Relaxed surfaces of SnO (P4/ncc)

Miller indices refer to the conventional cell with roughly a = 8.4 Å, c = 10.9 Å. A slab's termination, or an adsorbate's site, needn't be the most stable one. Unless it was free, the lattice is the bulk crystal's, which may come from another functional.

A (001) slab (20 O and 20 Sn atoms), relaxed in r2SCAN+rVV10 with the first 18 atoms held:
40
Lattice="8.3999 0 0 0 8.3999 0 0 0 22.5767" pbc="T T F"
O 0.898 2.549 8.867
O 6.749 3.302 8.867
O 1.65 5.098 8.867
O 7.502 5.85 8.867
Sn 1.801 0.736 9.67
Sn 4.936 2.399 9.67
Sn 3.464 6.001 9.67
Sn 6.599 7.664 9.67
Sn 0 4.2 10.072
Sn 4.2 0 12.505
Sn 0.736 1.801 12.907
Sn 6.001 3.464 12.907
Sn 2.399 4.936 12.907
Sn 7.664 6.599 12.907
O 2.549 0.898 13.709
O 5.098 1.65 13.709
O 3.302 6.749 13.709
O 5.85 7.502 13.709
Sn 4.2 0 7.14
Sn 7.648 1.797 7.514
Sn 2.403 3.448 7.514
Sn 5.997 4.952 7.514
Sn 0.752 6.603 7.514
O 5.837 0.892 8.339
O 3.307 1.637 8.339
O 5.092 6.763 8.339
O 2.563 7.507 8.339
O 0 0 8.59
O 4.2 4.2 8.59
O 0 0 13.987
O 4.2 4.2 13.987
O 7.507 2.563 14.237
O 1.637 3.307 14.237
O 6.763 5.092 14.237
O 0.892 5.837 14.237
Sn 6.603 0.752 15.063
Sn 3.448 2.403 15.063
Sn 4.952 5.997 15.063
Sn 1.797 7.648 15.063
Sn 0 4.2 15.436

A (001) slab (40 O and 40 Sn atoms), relaxed in r2SCAN+rVV10 with the first 40 atoms held:
80
Lattice="8.3999 0 0 0 8.3999 0 0 0 33.3065" pbc="T T F"
Sn 4.2 0 12.505
Sn 0.736 1.801 12.907
Sn 6.001 3.464 12.907
Sn 2.399 4.936 12.907
Sn 7.664 6.599 12.907
O 2.549 0.898 13.709
O 5.098 1.65 13.709
O 3.302 6.749 13.709
O 5.85 7.502 13.709
O 0 0 13.971
O 4.2 4.2 13.971
O 7.502 2.549 14.232
O 1.65 3.302 14.232
O 6.749 5.098 14.232
O 0.898 5.85 14.232
Sn 6.599 0.736 15.035
Sn 3.464 2.399 15.035
Sn 4.936 6.001 15.035
Sn 1.801 7.664 15.035
Sn 0 4.2 15.437
Sn 4.2 0 17.87
Sn 7.664 1.801 18.272
Sn 2.399 3.464 18.272
Sn 6.001 4.936 18.272
Sn 0.736 6.599 18.272
O 5.85 0.898 19.074
O 3.302 1.65 19.074
O 5.098 6.749 19.074
O 2.549 7.502 19.074
O 0 0 19.336
O 4.2 4.2 19.336
O 0.898 2.549 19.597
O 6.749 3.302 19.597
O 1.65 5.098 19.597
O 7.502 5.85 19.597
Sn 1.801 0.736 20.4
Sn 4.936 2.399 20.4
Sn 3.464 6.001 20.4
Sn 6.599 7.664 20.4
Sn 0 4.2 20.802
Sn 4.2 0 6.746
Sn 7.584 1.721 6.85
Sn 2.479 3.384 6.85
Sn 5.921 5.016 6.85
Sn 0.816 6.679 6.85
O 5.865 0.858 7.93
O 3.342 1.665 7.93
O 5.058 6.735 7.93
O 2.535 7.542 7.93
O 0 0 7.992
O 4.2 4.2 7.992
O 0.845 2.524 8.079
O 6.724 3.355 8.079
O 1.676 5.044 8.079
O 7.555 5.876 8.079
Sn 1.712 0.799 9.149
Sn 4.998 2.488 9.149
Sn 3.401 5.912 9.149
Sn 6.688 7.601 9.149
Sn 0 4.2 9.27
Sn 4.2 0 24.036
Sn 0.799 1.712 24.158
Sn 5.912 3.401 24.158
Sn 2.488 4.998 24.158
Sn 7.601 6.688 24.158
O 2.524 0.845 25.227
O 5.044 1.676 25.227
O 3.355 6.724 25.227
O 5.876 7.555 25.227
O 0 0 25.314
O 4.2 4.2 25.314
O 7.542 2.535 25.377
O 1.665 3.342 25.377
O 6.735 5.058 25.377
O 0.858 5.865 25.377
Sn 6.679 0.816 26.457
Sn 3.384 2.479 26.457
Sn 5.016 5.921 26.457
Sn 1.721 7.584 26.457
Sn 0 4.2 26.561
